Relaxed surfaces of SrMg4Pd (Pmma)

Miller indices refer to the conventional cell with roughly a = 8.9 Å, b = 4.3 Å, c = 7.8 Å. A slab's termination, or an adsorbate's site, needn't be the most stable one. Unless it was free, the lattice is the bulk crystal's, which may come from another functional.

A (001) slab (16 Mg, 4 Pd and 4 Sr atoms), relaxed in r2SCAN:
24
Lattice="4.3241 0 0 0 8.8243 0 0 0 29.6473" pbc="T T F"
Sr 0 2.206 7.779
Mg 2.162 5.058 8.678
Mg 2.162 8.178 8.678
Pd 0 6.618 9.445
Mg 2.162 2.206 10.561
Mg 0 4.417 10.9
Mg 0 8.819 10.9
Mg 2.162 6.618 11.251
Pd 0 2.206 12.353
Mg 2.162 0.602 13.159
Mg 2.162 3.81 13.159
Sr 0 6.618 14.096
Sr 0 2.206 15.551
Mg 2.162 5.014 16.489
Mg 2.162 8.222 16.489
Pd 0 6.618 17.294
Mg 2.162 2.206 18.396
Mg 0 0.005 18.747
Mg 0 4.407 18.747
Mg 2.162 6.618 19.086
Pd 0 2.206 20.202
Mg 2.162 0.646 20.969
Mg 2.162 3.766 20.969
Sr 0 6.618 21.868

A (101) slab (32 Mg, 8 Pd and 8 Sr atoms), relaxed in r2SCAN:
48
Lattice="4.3241 0 0 0 23.6211 0 0 0 27.1302" pbc="T T F"
Mg 0 20.559 7.819
Sr 0 0.475 8.636
Sr 0 12.162 8.751
Mg 2.162 6.776 8.938
Mg 2.162 18.492 8.963
Mg 2.162 3.369 9.386
Mg 2.162 15.051 9.472
Mg 2.162 9.573 9.94
Mg 2.162 21.42 9.855
Pd 0 7.922 10.235
Pd 0 19.636 10.249
Mg 0 5.274 10.564
Mg 0 16.989 10.616
Pd 0 2.608 10.913
Pd 0 14.325 11.001
Mg 2.162 0.861 11.446
Mg 2.162 12.614 11.545
Mg 2.162 7.17 11.91
Mg 2.162 18.963 11.919
Mg 2.162 3.806 12.318
Mg 2.162 15.564 12.397
Sr 0 9.933 12.715
Sr 0 21.775 12.654
Mg 0 1.944 13.517
Mg 0 13.708 13.613
Sr 0 5.72 14.415
Sr 0 17.499 14.476
Mg 2.162 0.088 14.734
Mg 2.162 11.847 14.812
Mg 2.162 8.483 15.22
Mg 2.162 20.311 15.211
Mg 2.162 3.038 15.585
Mg 2.162 14.791 15.684
Pd 0 1.327 16.129
Pd 0 13.045 16.218
Mg 0 22.284 16.514
Mg 0 10.379 16.566
Pd 0 7.73 16.895
Pd 0 19.637 16.882
Mg 2.162 6.079 17.19
Mg 2.162 17.853 17.276
Mg 2.162 0.602 17.658
Mg 2.162 12.283 17.745
Mg 2.162 8.876 18.192
Mg 2.162 20.782 18.167
Sr 0 3.49 18.379
Sr 0 15.178 18.495
Mg 0 18.715 19.311

A (102) slab (48 Mg, 12 Pd and 12 Sr atoms), relaxed in r2SCAN:
72
Lattice="4.3241 0 0 0 38.6312 0 0 0 26.2255" pbc="T T F"
Mg 2.162 1.77 7.795
Mg 2.162 20.889 7.906
Mg 0 26.734 7.929
Mg 2.162 5.238 8.393
Mg 2.162 24.399 8.4
Mg 2.162 37.546 8.991
Pd 0 0.681 9.073
Mg 2.162 18.07 9.149
Pd 0 19.834 9.198
Sr 0 34.509 9.263
Sr 0 15.057 9.402
Mg 0 3.308 9.462
Mg 0 22.472 9.523
Sr 0 29.93 9.691
Sr 0 10.507 9.845
Pd 0 25.104 9.946
Pd 0 5.917 9.981
Mg 2.162 26.942 10.123
Mg 2.162 7.596 10.221
Mg 2.162 1.398 10.715
Mg 2.162 20.595 10.827
Mg 2.162 4.691 11.338
Mg 2.162 32.372 11.26
Mg 0 37.854 11.276
Mg 2.162 12.95 11.396
Mg 0 18.42 11.424
Mg 2.162 23.97 11.356
Mg 2.162 35.698 11.828
Mg 2.162 16.267 11.977
Mg 2.162 29.389 12.493
Mg 2.162 9.991 12.632
Pd 0 31.186 12.571
Pd 0 11.757 12.719
Sr 0 26.43 12.891
Sr 0 7.048 12.972
Mg 0 33.814 13.044
Mg 0 14.388 13.181
Sr 0 2.522 13.254
Sr 0 21.772 13.335
Pd 0 36.445 13.506
Mg 2.162 38.211 13.594
Pd 0 17.016 13.655
Mg 2.162 18.813 13.732
Mg 2.162 31.935 14.248
Mg 2.162 12.504 14.397
Mg 0 29.782 14.802
Mg 2.162 35.252 14.829
Mg 2.162 4.879 14.888
Mg 0 10.348 14.949
Mg 2.162 24.232 14.869
Mg 2.162 15.83 14.965
Mg 2.162 27.607 15.399
Mg 2.162 8.173 15.51
Mg 2.162 1.974 16.004
Mg 2.162 21.26 16.102
Pd 0 3.654 16.245
Pd 0 23.098 16.279
Sr 0 37.695 16.38
Sr 0 18.272 16.534
Mg 0 25.73 16.703
Mg 0 6.263 16.764
Sr 0 33.145 16.824
Sr 0 13.693 16.962
Pd 0 28.368 17.027
Mg 2.162 30.132 17.076
Pd 0 8.889 17.152
Mg 2.162 10.656 17.234
Mg 2.162 4.333 17.833
Mg 2.162 23.803 17.825
Mg 0 21.468 18.297
Mg 2.162 27.313 18.32
Mg 2.162 7.801 18.431

A (012) slab (32 Mg, 8 Pd and 8 Sr atoms), relaxed in r2SCAN:
48
Lattice="8.8243 0 0 0 11.6796 0 0 0 26.5737" pbc="T T F"
Mg 2.206 1.464 7.798
Pd 2.206 4.065 8.239
Sr 2.206 9.498 8.398
Mg 0.613 6.162 8.833
Mg 3.8 6.162 8.833
Mg 4.567 3.16 8.892
Mg 8.67 3.16 8.892
Mg 5.035 0.157 9.168
Mg 8.201 0.157 9.168
Sr 6.618 8.509 9.449
Pd 6.618 2.157 10.163
Mg 6.618 5.013 10.176
Pd 2.206 7.399 10.699
Mg 2.206 4.51 10.785
Sr 2.206 1.046 11.202
Mg 0.601 9.523 11.573
Mg 3.811 9.523 11.573
Mg 4.422 6.416 11.878
Mg 8.815 6.416 11.878
Mg 5.012 3.28 12.116
Mg 8.224 3.28 12.116
Sr 6.618 0.026 12.337
Pd 6.618 5.389 12.972
Mg 6.618 8.202 13.066
Mg 2.206 7.807 13.508
Pd 2.206 10.62 13.602
Sr 2.206 4.303 14.236
Mg 0.6 1.05 14.457
Mg 3.812 1.05 14.457
Mg 0.009 9.593 14.696
Mg 4.403 9.593 14.696
Mg 5.013 6.486 15
Mg 8.223 6.486 15
Sr 6.618 3.284 15.372
Mg 6.618 11.499 15.789
Pd 6.618 8.61 15.875
Pd 2.206 2.172 16.411
Mg 2.206 10.996 16.398
Sr 2.206 7.5 17.125
Mg 0.623 4.172 17.405
Mg 3.789 4.172 17.405
Mg 0.155 1.169 17.681
Mg 4.257 1.169 17.681
Mg 5.025 9.847 17.741
Mg 8.212 9.847 17.741
Sr 6.618 6.511 18.176
Pd 6.618 0.264 18.334
Mg 6.618 2.865 18.776
